Relaxed crystal structures

Zr2VMnGe2 (P-4m2), relaxed in r2SCAN:
{"group": "P-4m2", "cell": {"a": 3.785, "c": 7.193}, "sites": [["Zr", "2g", 0, 0.5, 0.6436], ["Mn", "1a", 0, 0, 0], ["V", "1b", 0.5, 0.5, 0], ["Ge", "2g", 0, 0.5, 0.2506]]}

Zr8V7Ge8 (P-4m2), relaxed in r2SCAN:
{"group": "P-4m2", "cell": {"a": 7.465, "c": 7.301}, "sites": [["Zr", "4j", 0.2506, 0, 0.358], ["Zr", "4k", 0.2484, 0.5, 0.3617], ["V", "1b", 0.5, 0.5, 0], ["V", "2g", 0, 0.5, 0.0022], ["V", "4h", 0.2452, 0.2452, 0], ["Ge", "4j", 0.2494, 0, 0.7505], ["Ge", "4k", 0.2511, 0.5, 0.7526]]}

Zr2MoMnGe2 (P-4m2), relaxed in r2SCAN:
{"group": "P-4m2", "cell": {"a": 3.81, "c": 7.199}, "sites": [["Zr", "2g", 0, 0.5, 0.6468], ["Mn", "1a", 0, 0, 0], ["Mo", "1b", 0.5, 0.5, 0], ["Ge", "2g", 0, 0.5, 0.2531]]}

Zr3V2MnGe3 (Pmmn), relaxed in r2SCAN:
{"group": "Pmmn", "origin": 2, "cell": {"a": 3.723, "b": 11.446, "c": 7.256}, "sites": [["Zr", "2a", 0.25, 0.25, 0.3572], ["Zr", "4e", 0.25, 0.5837, 0.3585], ["Mn", "2b", 0.25, 0.75, -0.0024], ["V", "4e", 0.25, 0.0817, -0.0009], ["Ge", "2a", 0.25, 0.25, 0.7503], ["Ge", "4e", 0.25, 0.5828, 0.7478]]}

HfZr2V2MnGe3 (Pmmn), relaxed in r2SCAN:
{"group": "Pmmn", "origin": 2, "cell": {"a": 3.71, "b": 11.404, "c": 7.234}, "sites": [["Hf", "2a", 0.25, 0.25, 0.3565], ["Zr", "4e", 0.25, 0.5835, 0.3594], ["Mn", "2b", 0.25, 0.75, -0.0022], ["V", "4e", 0.25, 0.082, -0.0014], ["Ge", "2a", 0.25, 0.25, 0.7483], ["Ge", "4e", 0.25, 0.5837, 0.748]]}

Zr3Nb2MnGe3 (Pmmn), relaxed in r2SCAN:
{"group": "Pmmn", "origin": 2, "cell": {"a": 3.75, "b": 11.727, "c": 7.454}, "sites": [["Zr", "2a", 0.25, 0.25, 0.3548], ["Zr", "4e", 0.25, 0.584, 0.3608], ["Mn", "2b", 0.25, 0.75, 0.0028], ["Nb", "4e", 0.25, 0.0856, -0.0037], ["Ge", "2a", 0.25, 0.25, 0.7364], ["Ge", "4e", 0.25, 0.5834, 0.7387]]}

Zr3Nb2MnGe3 (Immm), relaxed in r2SCAN:
{"group": "Immm", "cell": {"a": 3.766, "b": 11.738, "c": 14.835}, "sites": [["Zr", "4i", 0, 0, 0.3235], ["Zr", "8l", 0, 0.3344, 0.3234], ["Mn", "2b", 0, 0.5, 0.5], ["Mn", "2d", 0.5, 0, 0.5], ["Nb", "4g", 0, 0.1675, 0], ["Nb", "4h", 0, 0.1638, 0.5], ["Ge", "4i", 0, 0, 0.1319], ["Ge", "8l", 0, 0.3335, 0.1345]]}

Zr3NbMoMnGe3 (Immm), relaxed in r2SCAN:
{"group": "Immm", "cell": {"a": 3.816, "b": 11.547, "c": 14.647}, "sites": [["Zr", "4i", 0, 0, 0.3244], ["Zr", "8l", 0, 0.3346, 0.3252], ["Mn", "2b", 0, 0.5, 0.5], ["Mn", "2d", 0.5, 0, 0.5], ["Mo", "4g", 0, 0.1679, 0], ["Nb", "4h", 0, 0.1694, 0.5], ["Ge", "4i", 0, 0, 0.1292], ["Ge", "8l", 0, 0.3329, 0.1342]]}

Zr3TiWMnGe3 (Immm), relaxed in r2SCAN:
{"group": "Immm", "cell": {"a": 3.765, "b": 11.611, "c": 14.537}, "sites": [["Zr", "4i", 0, 0, 0.3227], ["Zr", "8l", 0, 0.3345, 0.3268], ["Mn", "2b", 0, 0.5, 0.5], ["Mn", "2d", 0.5, 0, 0.5], ["W", "4g", 0, 0.1681, 0], ["Ti", "4h", 0, 0.1662, 0.5], ["Ge", "4i", 0, 0, 0.1283], ["Ge", "8l", 0, 0.3335, 0.1317]]}

Zr3NbMoMnGe3 (P212121), relaxed in r2SCAN:
{"group": "P2_12_12_1", "cell": {"a": 6.973, "b": 11.021, "c": 8.336}, "sites": [["Zr", "4a", 0.047, 0.0864, 0.92], ["Zr", "4a", 0.0496, 0.4152, 0.9185], ["Zr", "4a", 0.0455, 0.7492, 0.9195], ["Mn", "4a", 0.133, 0.0877, 0.3074], ["Nb", "4a", 0.1247, 0.4157, 0.3094], ["Mo", "4a", 0.13, 0.748, 0.3107], ["Ge", "4a", 0.7528, 0.0846, 0.3862], ["Ge", "4a", 0.7488, 0.418, 0.3855], ["Ge", "4a", 0.752, 0.7486, 0.3876]]}

Zr3NbMoMnGe3 (Pmn21), relaxed in r2SCAN:
{"group": "Pmn2_1", "cell": {"a": 3.736, "b": 7.391, "c": 11.668}, "sites": [["Zr", "2a", 0, 0.3558, 0.25], ["Zr", "2a", 0, 0.3574, 0.584], ["Zr", "2a", 0, 0.3599, 0.9155], ["Mn", "2a", 0, -0.0005, 0.7538], ["Nb", "2a", 0, -0.0021, 0.0809], ["Mo", "2a", 0, -0.0022, 0.4181], ["Ge", "2a", 0, 0.7431, 0.251], ["Ge", "2a", 0, 0.7374, 0.5831], ["Ge", "2a", 0, 0.74, 0.9153]]}

Zr3NbMoMnGe3 (Immm), relaxed in r2SCAN:
{"group": "Immm", "cell": {"a": 3.748, "b": 11.723, "c": 14.661}, "sites": [["Zr", "4i", 0, 0, 0.3266], ["Zr", "8l", 0, 0.3332, 0.3237], ["Mn", "2b", 0, 0.5, 0.5], ["Mn", "2d", 0.5, 0, 0.5], ["Nb", "4g", 0, 0.1698, 0], ["Mo", "4h", 0, 0.1666, 0.5], ["Ge", "4i", 0, 0, 0.132], ["Ge", "8l", 0, 0.3346, 0.1326]]}

Zr3NbMoMnGe3 (Imm2), relaxed in r2SCAN:
{"group": "Imm2", "cell": {"a": 3.789, "b": 14.571, "c": 11.686}, "sites": [["Zr", "4d", 0, 0.3222, 0], ["Zr", "4d", 0, 0.3251, 0.3362], ["Zr", "4d", 0, 0.329, 0.6676], ["Nb", "2a", 0, 0, 0.5011], ["Nb", "2a", 0, 0, 0.8276], ["Mo", "2b", 0, 0.5, 0.1658], ["Mo", "2b", 0, 0.5, 0.8383], ["Mn", "2a", 0, 0, 0.1717], ["Mn", "2b", 0, 0.5, 0.5057], ["Ge", "4d", 0, 0.1269, 0.0014], ["Ge", "4d", 0, 0.1324, 0.3335], ["Ge", "4d", 0, 0.137, 0.6668]]}
